Relaxed point defects in Nb9PO25 (I-4)

Each is one defect in a periodic cell, named by the atoms that it adds and removes. Nearby atoms may have rearranged, and its site needn't be the most stable one. Unless it was free, the lattice is the bulk crystal's, which may come from another functional.

Nb in place of one O atom (Nb28O74P3, charge +1), loosely relaxed in r2SCAN:
105
Lattice="0 0 -11.4697 7.8355 -7.8355 -5.7348 -7.8355 -7.8355 -5.7348" pbc="T T T"
O -0.811 -13.84 -19.193
Nb -1.578 -12.175 -19.163
Nb 0.015 -15.637 -19.124
O 2.76 -12.157 -19.138
O 0.182 -11.25 -19.149
O -4.352 -10.697 -17.31
O -0.839 -8.811 -17.311
O -1.75 -11.727 -17.248
O 2.285 -10.265 -17.18
Nb -2.714 -9.664 -17.215
Nb 4.422 -9.517 -17.176
O 6.018 -8.669 -17.206
O -3.561 -8.059 -17.187
O 0.178 -11.26 -15.361
O 2.266 -5.644 -15.358
Nb -0.006 -15.63 -15.284
Nb -1.605 -12.176 -15.305
Nb 1.822 -10.482 -15.308
O -2.41 -10.081 -15.327
O -3.836 -6.1 -15.264
O -0.829 -13.84 -15.243
O 2.796 -12.165 -15.166
O 3.883 -9.544 -15.239
O 1.059 -8.593 -15.144
O -0.875 -7.006 -14.955
P 0.084 -7.911 -14.185
O -4.369 -10.615 -13.469
Nb 2.773 -5.87 -13.514
O 4.432 -5.074 -13.531
O -1.787 -11.707 -13.413
Nb -2.7 -9.595 -13.388
Nb 4.428 -9.547 -13.366
O -0.72 -8.964 -13.422
O 6.003 -8.637 -13.379
O -3.439 -7.96 -13.358
O -6.037 -6.96 -13.383
Nb -4.412 -6.073 -13.361
O 1.751 -3.994 -13.449
O 2.233 -10.228 -13.343
O -2.294 -5.362 -13.343
O 0.918 -7.066 -13.19
O 3.43 -7.652 -13.12
O 2.46 -5.59 -11.563
Nb -0.008 -15.584 -11.464
O -0.921 -13.871 -11.473
Nb -1.779 -12.225 -11.496
O 0.082 -11.354 -11.524
Nb 1.769 -10.705 -11.5
O -2.5 -10.102 -11.505
O 7.77 -7.885 -11.471
Nb -1.803 -5.147 -11.467
O -0.131 -4.437 -11.521
Nb 1.649 -3.4 -11.525
O 0.927 -1.759 -11.503
O 2.901 -12.205 -11.389
O 3.739 -9.464 -11.425
O -3.91 -6.024 -11.434
O -2.747 -3.453 -11.396
Nb 2.297 -7.819 -11.317
O -1.187 -7.112 -11.304
P -0.088 -7.935 -10.614
O 0.847 -6.95 -9.82
O -0.746 -8.992 -9.726
O -1.766 -11.696 -9.6
O -4.365 -10.653 -9.584
O 2.188 -10.148 -9.577
Nb -2.717 -9.615 -9.563
O 3.477 -7.701 -9.602
Nb 2.757 -5.863 -9.565
O 4.427 -5.047 -9.62
O 1.752 -3.968 -9.609
O -0.031 -0.175 -9.563
Nb 4.441 -9.588 -9.504
O 6.039 -8.71 -9.547
O -3.464 -7.972 -9.528
O -6.048 -6.937 -9.537
Nb -4.406 -6.109 -9.52
O -2.278 -5.357 -9.509
Nb 1.803 -10.42 -7.674
O -2.404 -10.092 -7.692
O 2.311 -5.623 -7.677
O -0.165 -4.356 -7.714
Nb 1.685 -3.403 -7.668
O 3.882 -9.591 -7.629
O -1.026 -7.075 -7.623
O -3.856 -6.078 -7.603
Nb -1.767 -5.177 -7.64
O 0.867 -1.789 -7.608
O 1.007 -8.566 -7.496
O -2.768 -3.452 -7.448
P -0.051 -7.809 -6.685
O 0.661 -6.769 -5.826
Nb 2.611 -6.088 -5.791
O 4.293 -5.093 -5.774
O 1.731 -3.956 -5.778
O 3.391 -7.713 -5.742
O -6.082 -6.889 -5.7
Nb -4.364 -6.204 -5.697
O -2.18 -5.527 -5.689
Nb 1.667 -3.388 -3.905
O 0.911 -1.749 -3.888
Nb -1.745 -5.213 -3.819
O -0.187 -4.304 -3.832
O -2.787 -3.508 -3.85
O -0.024 -0.139 -1.908

Nb in place of one O atom (Nb28O74P3, charge +3), loosely relaxed in r2SCAN:
105
Lattice="0 0 -11.4697 7.8355 -7.8355 -5.7348 -7.8355 -7.8355 -5.7348" pbc="T T T"
O 2.727 -12.128 -19.295
O -0.748 -13.803 -19.177
Nb -1.576 -12.181 -19.152
O 0.172 -11.203 -19.199
Nb 0.012 -15.644 -19.124
O -4.359 -10.688 -17.285
O -0.833 -8.822 -17.327
O -1.735 -11.712 -17.245
O 2.257 -10.282 -17.232
Nb -2.696 -9.678 -17.195
Nb 4.423 -9.53 -17.199
O 5.983 -8.613 -17.23
O -3.512 -8.05 -17.185
O 0.174 -11.267 -15.365
Nb 0.04 -15.617 -15.29
Nb -1.602 -12.184 -15.283
Nb 1.804 -10.467 -15.34
O -2.397 -10.075 -15.314
O 3.846 -9.509 -15.267
O -3.816 -6.138 -15.27
O 2.316 -5.668 -15.334
O -0.86 -13.857 -15.231
O 2.797 -12.145 -15.193
O 1.043 -8.604 -15.149
O -0.931 -7.06 -15.004
P 0.062 -7.904 -14.198
O -4.379 -10.59 -13.486
Nb 2.758 -5.895 -13.477
O 4.443 -5.159 -13.487
O -1.801 -11.719 -13.404
O 2.24 -10.257 -13.352
Nb -2.696 -9.571 -13.366
Nb 4.424 -9.529 -13.392
O -0.728 -8.959 -13.414
O 5.956 -8.549 -13.434
O -6.03 -6.964 -13.385
Nb -4.425 -6.059 -13.392
O -2.28 -5.363 -13.352
O 1.787 -4.023 -13.42
O -3.437 -7.939 -13.324
O 0.869 -7.018 -13.244
O 3.341 -7.691 -12.965
Nb -0.025 -15.578 -11.471
O -0.863 -13.835 -11.467
Nb -1.806 -12.23 -11.479
O 0.066 -11.295 -11.525
Nb 1.779 -10.76 -11.529
O -2.506 -10.11 -11.496
O 7.732 -7.886 -11.476
O -3.928 -5.973 -11.468
O 2.382 -5.689 -11.53
Nb -1.784 -5.155 -11.491
O -0.122 -4.449 -11.517
Nb 1.651 -3.391 -11.506
O 0.855 -1.791 -11.508
O 3.809 -9.539 -11.414
O -2.729 -3.435 -11.379
O 2.863 -12.246 -11.277
O -1.159 -7.092 -11.274
Nb 2.328 -7.932 -11.147
P -0.09 -7.951 -10.584
O 0.894 -7.01 -9.768
O 2.117 -9.896 -9.689
O -0.777 -8.99 -9.701
O 4.407 -4.992 -9.674
O -1.784 -11.709 -9.583
O -4.362 -10.673 -9.577
O -6.037 -6.921 -9.575
O 1.773 -3.973 -9.601
O -0.029 -0.16 -9.572
Nb -2.739 -9.603 -9.542
Nb 4.515 -9.607 -9.511
O 6.098 -8.751 -9.528
O -3.479 -7.958 -9.531
O 3.593 -7.653 -9.544
Nb -4.397 -6.076 -9.547
Nb 2.782 -5.865 -9.529
O -2.288 -5.359 -9.523
Nb 1.796 -10.392 -7.726
O -2.425 -10.101 -7.681
O 3.869 -9.629 -7.657
O 2.351 -5.583 -7.659
Nb -1.763 -5.16 -7.661
O -0.147 -4.376 -7.732
O -1.037 -7.064 -7.62
O -3.882 -6.038 -7.607
Nb 1.692 -3.39 -7.649
O 0.826 -1.795 -7.598
O 1.013 -8.551 -7.498
O -2.738 -3.414 -7.481
P -0.062 -7.806 -6.693
O 3.352 -7.73 -5.788
O 0.656 -6.763 -5.83
Nb 2.587 -6.111 -5.771
O 4.302 -5.118 -5.759
O 1.746 -3.957 -5.764
O -6.051 -6.95 -5.73
Nb -4.353 -6.249 -5.716
O -2.201 -5.499 -5.708
Nb 1.669 -3.396 -3.883
O 0.921 -1.757 -3.87
Nb -1.725 -5.243 -3.839
O -0.149 -4.363 -3.821
O -2.757 -3.531 -3.824
O -0.013 -0.118 -1.912

Nb in place of one O atom (Nb28O74P3, charge +5), loosely relaxed in r2SCAN:
105
Lattice="0 0 -11.4697 7.8355 -7.8355 -5.7348 -7.8355 -7.8355 -5.7348" pbc="T T T"
O -0.906 -13.972 -19.202
Nb -1.697 -12.31 -19.137
O 0.199 -11.46 -19.136
Nb 1.756 -10.558 -19.129
O 2.818 -12.208 -18.934
O -4.401 -10.323 -17.804
O 6.104 -8.759 -17.407
O -3.595 -8.057 -17.258
O -1.84 -11.742 -17.209
O 2.268 -10.225 -17.158
Nb -2.579 -9.756 -17.155
Nb 4.327 -9.544 -17.175
O -0.871 -8.786 -17.226
O -7.525 -7.752 -15.467
O 0.127 -11.281 -15.398
Nb 1.724 -10.441 -15.286
O -2.525 -10.126 -15.312
O 2.406 -5.615 -15.335
Nb -1.659 -12.32 -15.239
O 2.74 -12.196 -15.209
O 3.827 -9.578 -15.249
O 0.995 -8.585 -15.208
O -3.964 -6.189 -15.152
O -0.818 -13.951 -15.098
O -1.036 -7.03 -15.141
P -0.003 -7.813 -14.326
O 6.07 -8.786 -13.624
O -0.752 -8.862 -13.491
O 0.807 -6.834 -13.485
O 4.352 -5.063 -13.472
O -1.74 -11.689 -13.395
O -4.323 -10.598 -13.393
Nb 4.414 -9.573 -13.359
Nb 2.693 -6.093 -13.372
O 1.674 -4.035 -13.43
O 2.232 -10.255 -13.325
Nb -2.632 -9.576 -13.313
O -3.423 -7.976 -13.266
O 3.491 -7.705 -13.268
O -2.238 -5.314 -13.308
O -6.091 -6.985 -13.187
Nb -4.456 -6.152 -13.229
O 1.252 -1.537 -11.653
O -0.725 -13.805 -11.571
Nb -1.739 -12.203 -11.481
O 0.079 -11.173 -11.463
Nb 1.707 -10.432 -11.451
O 7.623 -7.98 -11.53
O 2.433 -5.484 -11.495
Nb -1.795 -5.081 -11.452
Nb 1.654 -3.471 -11.526
O -2.455 -10.089 -11.442
O 3.944 -9.632 -11.419
O -0.863 -6.837 -11.427
O -3.728 -6.156 -11.38
O -0.197 -4.055 -11.442
O 2.494 -12.302 -11.323
O 0.977 -8.57 -11.243
O -2.816 -3.453 -11.247
P -0.022 -7.7 -10.482
O -6.058 -6.956 -9.986
O -1.023 -8.58 -9.725
O 1.911 -3.826 -9.653
O -1.785 -11.681 -9.57
O -4.327 -10.759 -9.598
O 0.773 -6.748 -9.591
O 4.41 -5.11 -9.617
O 2.269 -10.276 -9.507
Nb -2.693 -9.67 -9.451
Nb 4.451 -9.54 -9.507
O 3.469 -7.708 -9.538
Nb -4.495 -6.075 -9.541
Nb 2.713 -6.076 -9.549
O -2.326 -5.537 -9.456
O 6.124 -8.755 -9.271
O -3.928 -8.327 -8.835
O -0.122 -4.358 -7.789
Nb 0.01 -0.059 -7.816
O -2.169 -10.137 -7.674
O 2.44 -5.548 -7.695
Nb -1.713 -5.137 -7.67
Nb 1.787 -3.42 -7.669
O 0.878 -1.804 -7.692
O 3.87 -9.631 -7.596
O -4.381 -6.315 -7.558
O -2.853 -3.559 -7.569
O 0.865 -8.719 -7.53
O -6.995 -7.608 -7.55
O -1.083 -7.061 -7.489
Nb -5.12 -8.34 -7.074
P -0.053 -7.844 -6.687
O 0.79 -6.856 -5.884
Nb 7.688 -7.786 -5.839
O 4.395 -5.105 -5.801
O 1.756 -3.974 -5.775
O 3.521 -7.671 -5.689
Nb 2.657 -6.079 -5.732
O -2.402 -5.475 -5.727
Nb -4.362 -6.01 -5.556
Nb 0.038 -0.045 -4.006
O -0.203 -4.332 -3.944
Nb 1.72 -3.474 -3.851
Nb -1.786 -5.146 -3.796
O -2.847 -3.525 -3.791
O 0.996 -1.755 -3.664

Nb in place of one O atom (Nb28O74P3, charge +7), loosely relaxed in r2SCAN:
105
Lattice="0 0 -11.4697 7.8355 -7.8355 -5.7348 -7.8355 -7.8355 -5.7348" pbc="T T T"
O 0.186 -11.452 -19.156
O -0.907 -13.934 -19.131
Nb -1.707 -12.266 -19.113
Nb 1.747 -10.544 -19.127
O 2.823 -12.197 -18.995
O -4.469 -10.449 -17.841
O 6.125 -8.751 -17.446
O -1.894 -11.619 -17.193
O 2.289 -10.237 -17.167
Nb -2.695 -9.69 -17.165
Nb 4.363 -9.581 -17.195
O -1.049 -8.628 -17.18
O -7.492 -7.77 -15.497
O 0.099 -11.245 -15.411
O 2.702 -12.203 -15.278
Nb 1.729 -10.444 -15.295
O -2.63 -10.047 -15.335
O 3.844 -9.607 -15.259
O -3.859 -6.202 -15.269
O 2.385 -5.522 -15.308
Nb -1.655 -12.295 -15.232
O 0.999 -8.587 -15.223
O -0.797 -13.948 -15.102
O -0.921 -6.907 -15.14
P 0.021 -7.802 -14.33
O 6.068 -8.705 -13.677
O -0.805 -8.835 -13.548
O -1.749 -11.671 -13.387
O -4.321 -10.609 -13.402
Nb 4.409 -9.55 -13.371
O 0.865 -6.895 -13.444
Nb -4.467 -6.137 -13.356
O 4.35 -5.045 -13.44
O 1.566 -4.136 -13.369
O 2.258 -10.302 -13.32
Nb -2.671 -9.562 -13.304
O -3.463 -7.967 -13.271
O 3.529 -7.698 -13.257
O -6.101 -6.951 -13.279
Nb 2.712 -6.094 -13.325
O -2.258 -5.379 -13.343
O 1.072 -1.759 -11.811
O -0.763 -13.879 -11.659
Nb -1.719 -12.258 -11.491
O -0.85 -6.912 -11.451
Nb -1.844 -5.186 -11.477
Nb 1.531 -3.606 -11.458
O 2.458 -12.483 -11.365
O 0.068 -11.227 -11.404
Nb 1.743 -10.563 -11.437
O -2.57 -10.089 -11.401
O 3.957 -9.669 -11.416
O -3.785 -6.135 -11.429
O 2.444 -5.542 -11.449
O 0.981 -8.674 -11.272
O -0.249 -4.178 -11.289
O -2.795 -3.475 -11.346
P 0.027 -7.761 -10.52
O -6.038 -6.984 -9.899
O -0.996 -8.613 -9.718
Nb -7.787 -7.842 -9.742
O -1.88 -11.639 -9.558
O 0.825 -6.82 -9.62
Nb -4.448 -6.052 -9.568
O 4.431 -5.109 -9.616
O 1.927 -3.873 -9.598
O 2.272 -10.297 -9.517
Nb -2.641 -9.644 -9.468
Nb 4.466 -9.516 -9.508
O 3.518 -7.705 -9.516
Nb 2.733 -6.085 -9.493
O -2.283 -5.531 -9.55
O 6.18 -8.804 -9.283
O -4.498 -10.509 -9.072
O -3.881 -8.176 -8.866
O -0.068 -4.388 -7.751
Nb -0.028 -0.033 -7.814
O -2.18 -10.061 -7.651
Nb -1.714 -5.113 -7.737
Nb 1.765 -3.388 -7.656
O 0.882 -1.772 -7.719
O 3.852 -9.594 -7.608
Nb -5.241 -9.005 -7.581
O -3.903 -5.895 -7.648
O 2.46 -5.548 -7.638
O -2.696 -3.458 -7.581
O -1.081 -7.016 -7.527
O 0.781 -8.751 -7.439
O -6.555 -7.508 -7.29
P -0.108 -7.798 -6.654
O -4.065 -8.079 -6.072
O 0.767 -6.819 -5.868
Nb 7.757 -7.858 -5.824
O -0.149 -0.221 -5.781
O 3.506 -7.678 -5.65
Nb 2.667 -6.103 -5.718
Nb -4.175 -6.044 -5.747
O -2.306 -5.412 -5.71
O 4.388 -5.101 -5.745
O 1.825 -3.822 -5.694
O -0.258 -4.087 -3.906
Nb -1.803 -5.092 -3.772
Nb 1.632 -3.562 -3.802
O -2.892 -3.533 -3.744
O 1.088 -1.637 -3.254

Nb in place of one O atom (Nb28O74P3, charge +4, atomic moments summing to 0.9 μB), loosely relaxed in r2SCAN:
105
Lattice="0 0 -11.4697 7.8355 -7.8355 -5.7348 -7.8355 -7.8355 -5.7348" pbc="T T T"
O 2.758 -12.101 -19.301
O -0.768 -13.803 -19.175
O 0.192 -11.201 -19.192
Nb 0.012 -15.622 -19.117
Nb -1.532 -12.15 -19.147
O -4.362 -10.722 -17.261
O -0.851 -8.809 -17.32
O -1.743 -11.726 -17.23
O 2.278 -10.275 -17.246
Nb -2.707 -9.706 -17.186
Nb 4.435 -9.522 -17.227
O 5.996 -8.627 -17.237
O -3.545 -8.085 -17.165
O 0.206 -11.259 -15.373
Nb 1.854 -10.46 -15.352
Nb 0.022 -15.614 -15.28
Nb -1.527 -12.146 -15.262
O -2.388 -10.075 -15.304
O 3.872 -9.538 -15.28
O -3.8 -6.135 -15.268
O 2.273 -5.665 -15.311
Nb -1.724 -5.242 -15.296
O -0.873 -13.847 -15.229
O 2.812 -12.139 -15.177
O 1.058 -8.609 -15.125
O -0.842 -7.003 -14.919
P 0.09 -7.935 -14.146
O -4.393 -10.597 -13.496
Nb 2.82 -5.859 -13.476
O 4.464 -5.109 -13.513
O -1.789 -11.712 -13.39
Nb -2.722 -9.576 -13.359
Nb 4.445 -9.543 -13.41
O -0.736 -8.984 -13.404
O 5.975 -8.572 -13.43
O -6.035 -6.937 -13.395
Nb -4.421 -6.052 -13.393
O -2.29 -5.341 -13.351
O 1.779 -4.037 -13.4
O 2.236 -10.261 -13.347
O -3.441 -7.932 -13.323
O 3.371 -7.679 -13.069
O 0.932 -7.128 -13.124
Nb -0.02 -15.565 -11.461
O -0.92 -13.862 -11.451
Nb -1.832 -12.239 -11.467
O 0.073 -11.377 -11.525
Nb 1.783 -10.845 -11.536
O -2.524 -10.115 -11.488
O 3.749 -9.504 -11.456
O 7.748 -7.884 -11.474
O -3.936 -5.971 -11.464
O 2.449 -5.745 -11.507
Nb -1.792 -5.154 -11.483
O -0.117 -4.473 -11.506
Nb 1.632 -3.391 -11.502
O 0.861 -1.787 -11.509
O -2.736 -3.43 -11.42
O 2.923 -12.262 -11.284
Nb 2.244 -7.978 -11.337
O -1.197 -7.099 -11.266
P -0.125 -7.969 -10.597
O 0.941 -7.057 -9.862
O 3.489 -7.585 -9.764
O 2.106 -9.926 -9.721
O -0.788 -9.003 -9.696
O -1.78 -11.701 -9.58
O -4.377 -10.68 -9.552
Nb 4.489 -9.593 -9.551
O 6.042 -8.684 -9.551
O -6.062 -6.893 -9.565
O 4.42 -4.953 -9.57
O 1.758 -3.996 -9.595
O -0.017 -0.164 -9.568
Nb -2.759 -9.609 -9.536
O -3.495 -7.96 -9.529
Nb -4.405 -6.089 -9.546
Nb 2.827 -5.782 -9.474
O -2.294 -5.339 -9.521
Nb 1.819 -10.38 -7.745
O -2.425 -10.102 -7.672
O 3.854 -9.535 -7.698
Nb -1.762 -5.169 -7.657
O -0.139 -4.389 -7.734
O -1.038 -7.072 -7.642
O -3.867 -6.056 -7.604
O 2.371 -5.598 -7.646
Nb 1.664 -3.377 -7.624
O 0.827 -1.781 -7.587
O 1.003 -8.559 -7.503
O -2.731 -3.427 -7.449
P -0.074 -7.813 -6.702
O 0.648 -6.761 -5.847
O 4.27 -5.113 -5.752
O 1.736 -3.951 -5.751
O 3.347 -7.729 -5.73
O -6.062 -6.917 -5.739
Nb -4.334 -6.285 -5.718
Nb 2.566 -6.122 -5.726
O -2.176 -5.533 -5.697
O -2.758 -3.495 -3.865
Nb 1.648 -3.387 -3.869
O 0.907 -1.746 -3.858
O -0.17 -4.321 -3.811
O -0.021 -0.118 -1.909

Nb in place of one O atom (Nb28O74P3, charge +6, atomic moments summing to 0.9 μB), loosely relaxed in r2SCAN:
105
Lattice="0 0 -11.4697 7.8355 -7.8355 -5.7348 -7.8355 -7.8355 -5.7348" pbc="T T T"
O -0.892 -13.926 -19.153
O 0.192 -11.455 -19.155
Nb -1.715 -12.261 -19.112
Nb 1.747 -10.546 -19.124
O 2.826 -12.197 -19
O -4.449 -10.495 -17.812
O 6.11 -8.74 -17.478
O -1.891 -11.633 -17.195
O 2.291 -10.252 -17.168
Nb -2.717 -9.668 -17.168
Nb 4.365 -9.567 -17.21
O -1.052 -8.623 -17.19
O -7.469 -7.765 -15.498
O 0.112 -11.266 -15.4
O 2.713 -12.229 -15.255
Nb 1.744 -10.477 -15.294
O -2.612 -10.063 -15.335
O 3.856 -9.616 -15.261
O -3.865 -6.198 -15.266
O 2.389 -5.531 -15.298
Nb -1.681 -12.263 -15.242
O 0.998 -8.614 -15.227
O -0.818 -13.925 -15.13
O -0.927 -6.935 -15.133
P 0.024 -7.828 -14.334
O 6.077 -8.705 -13.681
O -0.798 -8.857 -13.545
O -1.755 -11.661 -13.383
O -4.328 -10.603 -13.403
Nb 4.417 -9.538 -13.385
O 0.866 -6.919 -13.449
O 4.354 -5.068 -13.442
O 1.569 -4.163 -13.368
O 2.262 -10.307 -13.322
Nb -2.671 -9.565 -13.305
O -3.453 -7.964 -13.283
O 3.522 -7.709 -13.253
O -6.083 -6.954 -13.273
Nb -4.448 -6.133 -13.348
Nb 2.701 -6.099 -13.319
O -2.255 -5.378 -13.34
O 1.059 -1.749 -11.797
O -0.812 -13.858 -11.599
Nb -1.748 -12.224 -11.473
O -0.863 -6.931 -11.454
Nb -1.804 -5.159 -11.474
Nb 1.598 -3.562 -11.45
O 2.478 -12.484 -11.376
O 0.077 -11.237 -11.418
Nb 1.746 -10.569 -11.445
O -2.556 -10.075 -11.403
O 3.953 -9.661 -11.42
O -3.781 -6.136 -11.427
O 2.459 -5.552 -11.441
O -2.78 -3.461 -11.355
O 0.992 -8.673 -11.277
O -0.206 -4.21 -11.335
P 0.029 -7.764 -10.531
O -6.039 -6.996 -9.878
Nb -7.814 -7.813 -9.759
O -0.965 -8.627 -9.715
O -1.876 -11.645 -9.551
O 0.818 -6.815 -9.63
Nb -4.43 -6.092 -9.574
O -2.267 -5.504 -9.552
O 4.415 -5.1 -9.589
O 1.911 -3.857 -9.588
O 2.272 -10.304 -9.52
Nb -2.638 -9.612 -9.457
Nb 4.454 -9.526 -9.524
O 3.504 -7.7 -9.493
Nb 2.714 -6.083 -9.48
O 6.157 -8.784 -9.312
O -4.478 -10.501 -9.119
O -3.827 -8.157 -8.958
Nb -0.01 -0.015 -7.836
Nb -1.721 -5.106 -7.731
O -0.076 -4.375 -7.747
O 0.88 -1.768 -7.693
O -2.174 -10.072 -7.64
O 3.845 -9.591 -7.61
Nb -5.287 -9.002 -7.601
O -3.887 -5.93 -7.644
O 2.435 -5.541 -7.626
O -2.706 -3.461 -7.557
Nb 1.756 -3.387 -7.616
O -1.069 -7.011 -7.536
O 0.785 -8.75 -7.435
O -6.659 -7.468 -7.283
P -0.107 -7.798 -6.656
O -4.058 -8.111 -6.017
O 0.764 -6.824 -5.862
Nb 7.737 -7.817 -5.836
Nb -4.173 -6.07 -5.751
O 4.365 -5.081 -5.761
O -0.154 -0.175 -5.797
Nb 2.654 -6.094 -5.691
O -2.309 -5.431 -5.709
O 1.818 -3.814 -5.673
O 3.501 -7.671 -5.631
O -0.246 -4.149 -3.92
Nb -1.796 -5.111 -3.771
Nb 1.633 -3.519 -3.757
O -2.871 -3.527 -3.743
O 1.026 -1.644 -3.286

P in place of one O atom (Nb27O74P4, charge +1), loosely relaxed in r2SCAN:
105
Lattice="0 0 -11.4697 7.8355 -7.8355 -5.7348 -7.8355 -7.8355 -5.7348" pbc="T T T"
Nb 1.749 -10.508 -19.151
O -0.837 -13.874 -19.088
Nb -1.731 -12.257 -19.114
O 0.129 -11.287 -19.148
O 2.746 -12.197 -19.043
O 6.022 -8.627 -17.406
O -0.819 -8.848 -17.307
O -1.801 -11.721 -17.211
O -4.435 -10.561 -17.213
O 2.279 -10.263 -17.193
Nb -2.73 -9.628 -17.164
Nb 4.413 -9.58 -17.223
O -3.528 -7.986 -17.127
Nb 7.778 -7.853 -17.047
Nb -1.739 -12.243 -15.279
O 2.757 -12.197 -15.263
O 0.141 -11.294 -15.348
Nb 1.762 -10.514 -15.328
O -2.417 -10.107 -15.303
O 3.912 -9.628 -15.293
O -7.46 -7.62 -15.276
O -3.978 -6.078 -15.302
O 2.407 -5.572 -15.296
O -0.854 -13.879 -15.19
O 1.04 -8.603 -15.191
O -1.036 -7.104 -15.181
P 0.006 -7.856 -14.343
O 6.05 -8.631 -13.581
O -4.36 -10.577 -13.455
O -0.739 -8.894 -13.497
O 0.753 -6.822 -13.497
O -1.777 -11.713 -13.387
O 2.294 -10.271 -13.364
Nb 4.435 -9.558 -13.396
O -3.421 -7.966 -13.351
Nb -4.428 -6.12 -13.392
O -2.271 -5.43 -13.409
O 4.355 -5.091 -13.45
O 1.763 -3.961 -13.378
Nb -2.653 -9.592 -13.344
O 3.448 -7.705 -13.33
Nb 2.654 -6.086 -13.337
O -6.015 -7.01 -13.168
O -0.093 -4.56 -11.573
O -0.711 -13.824 -11.457
O 2.476 -12.354 -11.455
Nb -1.721 -12.252 -11.463
O 0.085 -11.174 -11.527
Nb 1.734 -10.476 -11.507
O -2.445 -10.104 -11.474
O -3.817 -6.05 -11.468
O 2.433 -5.606 -11.469
Nb -1.755 -5.229 -11.537
O -2.663 -3.45 -11.454
O 3.932 -9.626 -11.449
O 1.052 -8.578 -11.356
O 7.744 -7.903 -11.424
O -1.06 -7.142 -11.357
Nb 1.632 -3.456 -11.419
O 0.534 -2.006 -11.262
P -0.005 -7.856 -10.506
O -6.011 -7.001 -9.781
O -0.732 -8.908 -9.664
O 0.74 -6.816 -9.665
O -1.769 -11.716 -9.567
O -4.379 -10.549 -9.606
O 2.276 -10.295 -9.563
Nb -4.408 -6.122 -9.605
O -2.191 -5.377 -9.581
O 4.359 -5.103 -9.602
Nb -2.66 -9.592 -9.515
Nb 4.424 -9.57 -9.537
O -3.394 -7.945 -9.479
Nb 7.815 -7.821 -9.542
O 3.44 -7.719 -9.53
Nb 2.652 -6.098 -9.515
O 1.758 -4.012 -9.544
O 6.049 -8.659 -9.296
O -3.782 -5.901 -7.703
Nb -1.727 -5.186 -7.719
O 0.817 -1.812 -7.669
O -2.44 -10.104 -7.649
O 3.844 -9.622 -7.638
O -7.265 -7.531 -7.581
O -1.027 -7.083 -7.554
O 2.43 -5.593 -7.638
O -0.104 -4.4 -7.648
O -2.663 -3.431 -7.556
Nb 1.732 -3.429 -7.621
Nb 0.004 -0.011 -7.597
O 1.012 -8.615 -7.508
P -5.759 -7.926 -6.888
P -0.026 -7.85 -6.677
O 0.737 -6.814 -5.839
Nb -4.35 -6.064 -5.804
O 4.398 -5.146 -5.774
O 3.426 -7.713 -5.671
Nb 2.642 -6.096 -5.685
O -2.29 -5.471 -5.739
O 1.794 -3.934 -5.728
Nb -1.754 -5.206 -3.867
O -0.149 -4.41 -3.899
O -2.748 -3.487 -3.802
Nb 1.717 -3.409 -3.78
O 0.792 -1.803 -3.674

P in place of one O atom (Nb27O74P4, charge +3), loosely relaxed in r2SCAN:
105
Lattice="0 0 -11.4697 7.8355 -7.8355 -5.7348 -7.8355 -7.8355 -5.7348" pbc="T T T"
O -0.919 -13.924 -19.19
Nb -1.683 -12.274 -19.167
O 0.15 -11.31 -19.155
Nb 1.772 -10.527 -19.153
O 2.757 -12.217 -19.076
O -4.301 -10.662 -17.265
O -0.726 -8.876 -17.346
O -1.728 -11.764 -17.228
O 2.253 -10.264 -17.191
Nb -2.565 -9.77 -17.19
Nb 4.407 -9.531 -17.199
O 6.056 -8.765 -17.227
O -3.358 -8.1 -17.132
O 0.162 -11.338 -15.35
Nb -1.68 -12.283 -15.268
Nb 1.778 -10.538 -15.326
O -2.348 -10.118 -15.3
O 3.915 -9.682 -15.252
O 7.739 -7.881 -15.298
O -3.916 -6.088 -15.278
O 2.365 -5.551 -15.323
Nb -1.711 -5.282 -15.297
O -0.925 -13.932 -15.217
O 2.781 -12.212 -15.186
O 1.07 -8.618 -15.185
O -0.971 -7.096 -15.132
P 0.076 -7.873 -14.3
O 6.113 -8.973 -13.461
O -0.69 -8.89 -13.453
O 3.565 -7.587 -13.486
O 0.829 -6.833 -13.475
O 4.336 -4.993 -13.463
O -1.728 -11.707 -13.388
O -4.329 -10.59 -13.421
Nb -2.626 -9.593 -13.363
Nb 4.358 -9.347 -13.383
O -3.379 -7.954 -13.382
Nb -7.807 -7.86 -13.416
Nb -4.411 -6.131 -13.352
Nb 2.669 -5.959 -13.365
O -2.293 -5.277 -13.398
O 1.758 -3.949 -13.403
O 2.238 -10.246 -13.35
O -6.04 -7.004 -13.308
Nb -0.013 -15.643 -11.52
O -0.937 -13.901 -11.466
Nb -1.713 -12.249 -11.482
O 0.252 -11.407 -11.483
Nb 1.66 -10.29 -11.502
O -2.368 -10.073 -11.493
O 3.828 -9.252 -11.459
O 7.532 -7.815 -11.487
O 2.411 -5.564 -11.487
Nb -1.778 -5.081 -11.483
O -0.161 -4.281 -11.502
Nb 1.725 -3.374 -11.48
O 1.011 -1.695 -11.471
P 3.83 -11.785 -11.443
O 1.054 -8.418 -11.35
O -3.841 -6.078 -11.445
O -2.843 -3.492 -11.39
O -1.05 -6.983 -11.331
P -0.015 -7.72 -10.483
O -0.727 -8.817 -9.688
O -6.04 -6.979 -9.663
O -1.737 -11.693 -9.594
O -4.336 -10.587 -9.629
O 2.23 -10.261 -9.568
Nb -7.791 -7.855 -9.625
O 0.747 -6.711 -9.629
Nb -4.396 -6.129 -9.553
O 4.334 -5.011 -9.609
O 1.752 -3.933 -9.568
Nb -2.623 -9.587 -9.547
Nb 4.357 -9.348 -9.543
O 6.096 -8.921 -9.474
O -3.413 -7.965 -9.496
Nb 2.659 -5.961 -9.523
O -2.283 -5.305 -9.482
O 3.489 -7.612 -9.403
O -2.369 -10.11 -7.688
O 3.928 -9.712 -7.665
O 7.771 -7.863 -7.675
O 2.376 -5.54 -7.651
O -0.252 -4.247 -7.662
O 1.082 -8.6 -7.554
O -0.958 -7.082 -7.588
O -3.907 -6.124 -7.602
Nb -1.719 -5.26 -7.63
Nb 1.747 -3.4 -7.635
O 0.932 -1.766 -7.566
O -3.096 -3.577 -6.993
P 0.056 -7.858 -6.701
O 0.776 -6.817 -5.846
O 4.337 -5.042 -5.789
O 3.462 -7.701 -5.707
O -6.139 -6.762 -5.711
Nb -4.336 -6.461 -5.715
Nb 2.675 -6.063 -5.71
O -2.096 -5.66 -5.693
O 1.726 -3.975 -5.749
O -3.118 -3.56 -4.419
Nb 1.752 -3.406 -3.857
O 0.914 -1.774 -3.892
O -0.251 -4.261 -3.804
